Relaxed surfaces of ScHf5N4 (C2/m)

Miller indices refer to the conventional cell with roughly a = 13.7 Å, b = 3.2 Å, c = 6.5 Å, beta = 104.2°. A slab's termination, or an adsorbate's site, needn't be the most stable one. Unless it was free, the lattice is the bulk crystal's, which may come from another functional.

A (100) slab with HfN2Sc beyond the crystal's formula (11 Hf, 10 N and 3 Sc atoms), relaxed in r2SCAN:
24
Lattice="3.2292 0 0 0 6.5055 0 0 0 28.3122" pbc="T T F"
N 0 3.105 7.519
Sc 1.615 4.81 7.578
N 0 6.481 7.578
Hf 1.615 1.539 7.72
Hf 0 3.287 9.741
N 1.615 4.783 9.718
Hf 0 6.308 9.854
Hf 1.615 1.612 11.902
N 0 3.149 11.967
Hf 1.615 4.702 12.007
N 1.615 1.501 14.103
Sc 0 3.138 14.156
N 1.615 4.776 14.209
Hf 0 6.391 14.156
Hf 1.615 1.574 16.305
N 0 3.128 16.346
Hf 1.615 4.664 16.41
Hf 0 6.474 18.458
N 1.615 1.494 18.594
Hf 0 2.989 18.571
Hf 1.615 4.737 20.592
Sc 1.615 1.466 20.734
N 0 6.301 20.735
N 0 3.172 20.793

A (100) slab with Hf2N2Sc2 beyond the crystal's formula (22 Hf, 18 N and 6 Sc atoms), relaxed in r2SCAN:
46
Lattice="3.2292 0 0 0 13.0109 0 0 0 28.3122" pbc="T T F"
N 0 9.76 7.296
Hf 1.615 8.366 7.371
Sc 1.615 4.591 7.46
N 0 3.091 7.553
Sc 1.615 11.443 7.605
N 0 13.006 7.719
Hf 1.615 1.526 7.972
Hf 0 6.472 9.549
Hf 0 3.471 9.748
N 1.615 4.964 9.675
Hf 0 9.612 9.651
N 1.615 11.193 9.736
Hf 0 12.742 9.966
Hf 1.615 1.731 11.798
Hf 1.615 11.025 11.938
N 0 3.316 11.954
Hf 1.615 4.849 12.032
Hf 1.615 7.971 12.045
N 0 9.478 11.951
Hf 0 12.917 13.872
N 1.615 1.503 14.025
N 1.615 11.28 14.096
Sc 0 3.138 14.156
N 1.615 8.008 14.216
Sc 0 9.644 14.156
N 1.615 4.773 14.287
Hf 0 6.37 14.44
Hf 1.615 1.428 16.28
Hf 1.615 11.316 16.267
N 0 2.96 16.358
Hf 1.615 8.263 16.374
N 0 9.81 16.361
Hf 1.615 4.546 16.515
Hf 0 6.546 18.346
N 1.615 1.312 18.637
Hf 0 2.805 18.565
N 1.615 8.094 18.576
Hf 0 9.675 18.662
Hf 0 12.815 18.764
Hf 1.615 4.75 20.34
N 0 6.281 20.593
Sc 1.615 7.844 20.707
N 0 3.186 20.759
Sc 1.615 1.686 20.852
Hf 1.615 10.921 20.942
N 0 9.527 21.016

A (100) slab (10 Hf, 8 N and 2 Sc atoms), relaxed in r2SCAN:
20
Lattice="3.2292 0 0 0 6.5055 0 0 0 26.1002" pbc="T T F"
N 0 3.135 7.471
Hf 1.615 1.598 7.618
Hf 1.615 4.685 7.64
N 1.615 1.519 9.709
Sc 0 3.148 9.778
N 1.615 4.748 9.766
Hf 0 6.379 9.76
Hf 1.615 1.574 11.896
N 0 3.113 11.972
Hf 1.615 4.668 11.973
N 1.615 1.48 14.128
Hf 0 6.43 14.127
Hf 0 3.019 14.204
Sc 1.615 1.445 16.323
Hf 1.615 4.719 16.34
N 0 6.35 16.334
N 0 3.074 16.391
Hf 0 2.995 18.482
Hf 0 6.413 18.46
N 1.615 1.458 18.629

A (100) slab with Hf2Sc2 beyond the crystal's formula (22 Hf, 16 N and 6 Sc atoms), relaxed in r2SCAN:
44
Lattice="3.2292 0 0 0 13.0109 0 0 0 28.3122" pbc="T T F"
Sc 1.615 4.589 7.483
Hf 1.615 8.096 7.48
N 0 3.091 7.56
Sc 1.615 11.529 7.618
N 0 13.006 7.712
Hf 1.615 1.552 7.984
Hf 0 6.472 9.526
Hf 0 9.61 9.599
N 1.615 4.924 9.71
Hf 0 3.45 9.76
N 1.615 11.213 9.766
Hf 0 12.755 9.967
Hf 1.615 1.724 11.814
N 0 9.472 11.921
Hf 1.615 11.021 11.933
N 0 3.31 11.959
Hf 1.615 4.851 12.027
Hf 1.615 7.966 12.031
Hf 0 12.904 13.883
N 1.615 1.502 14.029
N 1.615 11.275 14.099
Sc 0 3.138 14.156
N 1.615 8.012 14.213
Sc 0 9.644 14.156
N 1.615 4.774 14.283
Hf 0 6.383 14.429
Hf 1.615 1.425 16.285
Hf 1.615 11.322 16.281
N 0 2.966 16.353
Hf 1.615 8.267 16.379
N 0 9.816 16.391
Hf 1.615 4.553 16.498
Hf 0 6.533 18.345
N 1.615 8.074 18.546
N 1.615 1.352 18.603
Hf 0 2.826 18.552
Hf 0 9.677 18.713
Hf 0 12.816 18.786
Hf 1.615 4.724 20.328
N 0 6.282 20.6
Sc 1.615 7.759 20.695
Sc 1.615 1.687 20.829
N 0 3.186 20.753
Hf 1.615 11.191 20.832

A (100) slab with Hf5N2Sc beyond the crystal's formula (10 Hf, 6 N and 2 Sc atoms), relaxed in r2SCAN:
18
Lattice="3.2292 0 0 0 6.5055 0 0 0 26.1002" pbc="T T F"
Hf 0 3.14 7.647
Hf 0 6.48 7.665
Hf 1.615 1.551 9.719
N 0 3.196 9.736
Sc 1.615 4.825 9.747
N 0 6.426 9.789
Hf 0 3.255 11.897
N 1.615 4.793 11.941
Hf 0 6.349 11.961
Hf 1.615 1.611 14.139
N 0 3.167 14.159
Hf 1.615 4.705 14.203
N 1.615 1.534 16.311
Sc 0 3.136 16.353
N 1.615 4.764 16.365
Hf 0 6.409 16.381
Hf 1.615 1.481 18.435
Hf 1.615 4.82 18.453

A (100) slab with Sc2 beyond the crystal's formula (20 Hf, 16 N and 6 Sc atoms), relaxed in r2SCAN:
42
Lattice="3.2292 0 0 0 13.0109 0 0 0 28.3122" pbc="T T F"
Sc 1.615 4.525 7.467
N 0 3.062 7.569
Sc 1.615 11.571 7.622
N 0 13.007 7.727
Hf 1.615 1.546 8.02
Hf 0 6.436 9.542
N 1.615 4.974 9.65
Hf 0 9.654 9.703
N 1.615 11.16 9.733
Hf 0 3.46 9.774
Hf 0 12.74 9.982
Hf 1.615 1.722 11.81
N 0 9.494 11.921
N 0 3.297 11.968
Hf 1.615 4.851 12.03
Hf 1.615 7.951 11.986
Hf 1.615 11.038 11.954
Hf 0 12.904 13.909
N 1.615 1.501 14.031
N 1.615 11.277 14.116
Sc 0 3.138 14.156
N 1.615 8.01 14.196
Sc 0 9.644 14.156
N 1.615 4.776 14.281
Hf 0 6.383 14.403
Hf 1.615 1.425 16.282
N 0 2.98 16.344
Hf 1.615 11.337 16.326
Hf 1.615 8.249 16.359
N 0 9.793 16.391
Hf 1.615 4.554 16.502
Hf 0 6.547 18.33
Hf 0 2.817 18.538
N 1.615 8.127 18.579
Hf 0 9.633 18.609
N 1.615 1.302 18.663
Hf 0 12.851 18.77
Hf 1.615 4.73 20.292
N 0 6.281 20.585
N 0 3.214 20.743
Sc 1.615 7.716 20.69
Sc 1.615 1.752 20.846

A (11-2) slab (25 Hf, 20 N and 5 Sc atoms), relaxed in r2SCAN:
50
Lattice="6.998 0 0 3.0552 8.6428 0 0 0 24.292" pbc="T T F"
N 5.163 7.968 7.446
N 4.889 0.793 7.515
N 2.317 6.453 7.473
N 7.707 2.235 7.555
Hf 4.395 5.93 7.582
Hf 7.287 7.301 7.609
Sc 6.988 0.001 7.672
Hf 2.745 1.379 7.673
Hf 5.656 2.827 7.661
Hf 8.515 4.366 7.699
Hf 4.945 0.719 9.818
N 2.824 1.45 9.832
N 5.66 2.866 9.847
Hf 5.173 7.932 9.811
Sc 7.735 2.136 9.897
Hf 3.523 3.56 9.896
N 8.457 4.328 9.864
Hf 6.342 5.013 9.873
Hf 9.29 6.494 9.859
N 3.073 8.629 9.887
Hf 2.883 1.46 12.065
Hf 5.708 2.899 12.061
N 3.576 3.589 12.139
Sc 8.488 4.299 12.146
N 9.203 6.467 12.142
Hf 10.016 8.621 12.146
N 0.776 2.132 12.15
N 6.402 5.01 12.153
Hf 4.27 5.699 12.231
Hf 7.096 7.139 12.227
Hf 7.687 2.105 14.433
Hf 3.636 3.586 14.419
N 1.521 4.271 14.428
Hf 6.455 5.039 14.396
N 4.318 5.733 14.445
Sc 9.241 6.463 14.395
N 9.961 8.612 14.405
Hf 4.805 0.667 14.481
N 7.154 7.149 14.46
Hf 5.033 7.88 14.474
Hf 8.461 4.233 16.593
Hf 4.323 5.772 16.631
Hf 7.233 7.22 16.619
Sc 9.988 8.598 16.62
Hf 2.692 1.298 16.683
Hf 5.583 2.669 16.71
N 2.271 6.364 16.737
N 4.815 0.63 16.846
N 7.662 2.146 16.819
N 5.09 7.806 16.777

A (112) slab (25 Hf, 20 N and 5 Sc atoms), relaxed in r2SCAN:
50
Lattice="6.998 0 0 0.075 9.1666 0 0 0 25.1549" pbc="T T F"
Hf 4.242 0.213 7.614
N 4.266 2.358 7.56
Hf 4.245 4.449 7.666
N 6.245 0 8.207
N 6.202 4.601 8.289
Sc 6.238 2.269 8.427
Hf 6.226 6.926 8.427
Hf 1.272 0.129 9
N 1.302 2.319 8.98
Hf 1.224 4.458 9.034
Hf 3.407 2.259 9.627
N 3.414 4.576 9.63
Hf 3.362 6.859 9.565
Hf 5.439 0.007 10.442
N 5.469 6.854 10.402
N 5.513 2.277 10.483
Sc 5.483 4.539 10.474
N 0.596 4.581 11.104
Hf 0.627 2.298 11.17
Hf 0.557 6.804 11.178
Hf 2.735 4.643 11.756
N 2.681 6.845 11.83
Hf 2.623 9.076 11.9
Hf 4.725 2.261 12.577
N 4.781 4.559 12.587
Sc 4.763 6.844 12.577
N 4.744 9.129 12.568
Hf 6.902 4.612 13.255
N 6.845 6.843 13.324
Hf 6.79 9.045 13.399
Hf 1.826 2.223 13.985
Hf 1.971 6.884 13.976
N 1.931 9.107 14.051
N 3.938 2.244 14.672
Hf 4.011 4.514 14.713
Sc 4.042 9.149 14.68
N 4.057 6.834 14.753
Hf 6.043 2.262 15.528
N 6.111 9.112 15.525
Hf 6.164 6.829 15.59
Hf 1.229 0.063 16.121
N 1.151 2.202 16.175
Hf 1.181 4.392 16.155
Sc 3.213 2.253 16.728
Hf 3.299 6.762 16.728
N 3.206 4.522 16.948
N 3.324 9.087 16.866
Hf 5.206 0.072 17.489
Hf 5.209 4.308 17.541
N 5.184 2.163 17.595

A (31-2) slab (25 Hf, 20 N and 5 Sc atoms), relaxed in r2SCAN:
50
Lattice="8.3299 0 0 3.3124 7.6718 0 0 0 25.2744" pbc="T T F"
Hf 6.718 4.749 7.64
N 5.523 6.48 7.589
Hf 1.11 0.57 7.697
N 5.191 3.444 8.221
N 10.999 7.283 8.35
Hf 6.439 1.574 8.474
Sc 3.922 5.377 8.461
Hf 3.426 2.472 8.94
N 2.19 4.238 9.045
Hf 9.367 6.089 9.125
Hf 6.334 6.921 9.623
N 1.725 1.17 9.67
Hf 8.82 3.04 9.712
Sc 0.041 0.002 10.518
N 7.031 1.891 10.48
Hf 5.805 3.857 10.472
N 4.596 5.786 10.501
Hf 5.324 0.678 11.24
Hf 2.84 4.654 11.194
N 9.916 6.517 11.207
Hf 2.317 1.621 11.8
N 9.427 3.45 11.885
Hf 8.204 5.299 11.995
N 0.67 0.432 12.628
Sc 7.704 2.309 12.637
N 6.408 4.187 12.646
Hf 5.195 6.145 12.637
Hf 10.516 6.991 13.279
N 5.981 1.168 13.389
Hf 4.761 2.998 13.475
Hf 1.754 3.94 14.034
N 8.804 5.773 14.067
Hf 7.55 7.636 14.08
Hf 1.273 0.761 14.802
N 8.377 2.727 14.795
Sc 7.037 4.617 14.757
N 5.795 6.504 14.773
Hf 6.588 1.578 15.562
N 5.353 3.448 15.605
Hf 4.057 5.369 15.652
Hf 9.354 6.201 16.15
N 4.888 0.381 16.23
Hf 3.652 2.146 16.334
Hf 8.969 3.044 16.8
Sc 6.469 6.913 16.813
N 7.721 5.007 16.925
N 1.887 1.174 17.054
Hf 5.968 4.048 17.578
Hf 3.673 7.541 17.635
N 4.867 5.81 17.686

A (201) slab (15 Hf, 12 N and 3 Sc atoms), relaxed in r2SCAN with the first 10 atoms held:
30
Lattice="3.2292 0 0 1.6146 10.5163 0 0 0 26.5568" pbc="T T F"
Hf 3.229 2.12 11.581
N 3.229 5.918 11.965
Hf 3.229 9.978 12.27
N 1.615 3.274 12.596
Hf 1.615 7.214 12.935
N 3.229 0.638 13.273
Hf 3.229 4.451 13.599
N 3.229 8.511 13.904
Hf 1.615 1.792 14.288
Sc 1.615 9.747 14.975
Hf 1.615 7.532 7.56
Hf 3.229 4.918 8.172
N 3.229 1.054 8.321
N 3.229 8.695 8.464
Hf 1.615 2.22 8.736
N 1.615 6.103 9.166
Hf 1.615 9.903 9.425
N 3.229 3.5 9.87
Hf 3.229 7.243 10.21
Sc 1.615 4.703 10.888
Hf 3.229 7.189 15.708
N 1.615 0.47 16.045
Hf 1.615 4.542 16.335
N 1.615 8.374 16.727
Hf 3.229 1.809 17.063
N 3.229 5.702 17.401
Hf 3.229 9.588 17.662
N 1.615 3.011 18.004
Hf 1.615 6.852 18.378
Sc 3.229 4.17 18.945

A (001) slab (15 Hf, 12 N and 3 Sc atoms), relaxed in r2SCAN with the first 13 atoms held:
30
Lattice="3.2292 0 0 1.6146 6.8092 0 0 0 32.7859" pbc="T T F"
Hf 3.229 2.413 12.679
Hf 1.615 5.023 13.803
N 1.615 2.869 14.232
Hf 1.615 0.755 14.846
N 3.229 5.364 15.312
Sc 3.229 3.217 15.831
N 3.229 1.07 16.35
Hf 1.615 5.679 16.815
N 1.615 3.565 17.429
Hf 1.615 1.411 17.858
Hf 3.229 4.021 18.982
Hf 1.615 6.632 20.107
N 1.615 4.478 20.536
Hf 1.615 3.263 7.588
N 1.615 1.297 8.085
Hf 3.229 6.049 8.459
N 3.229 3.724 8.958
Sc 3.229 1.604 9.596
N 1.615 6.263 9.964
Hf 1.615 4.099 10.491
N 1.615 1.965 11.163
Hf 3.229 6.589 11.554
Hf 1.615 2.385 21.189
N 1.615 0.184 21.595
Sc 3.229 4.829 22.127
N 3.229 2.678 22.737
Hf 3.229 0.486 23.094
N 1.615 5.187 23.693
Hf 1.615 3.086 24.272
Hf 3.229 5.595 25.134
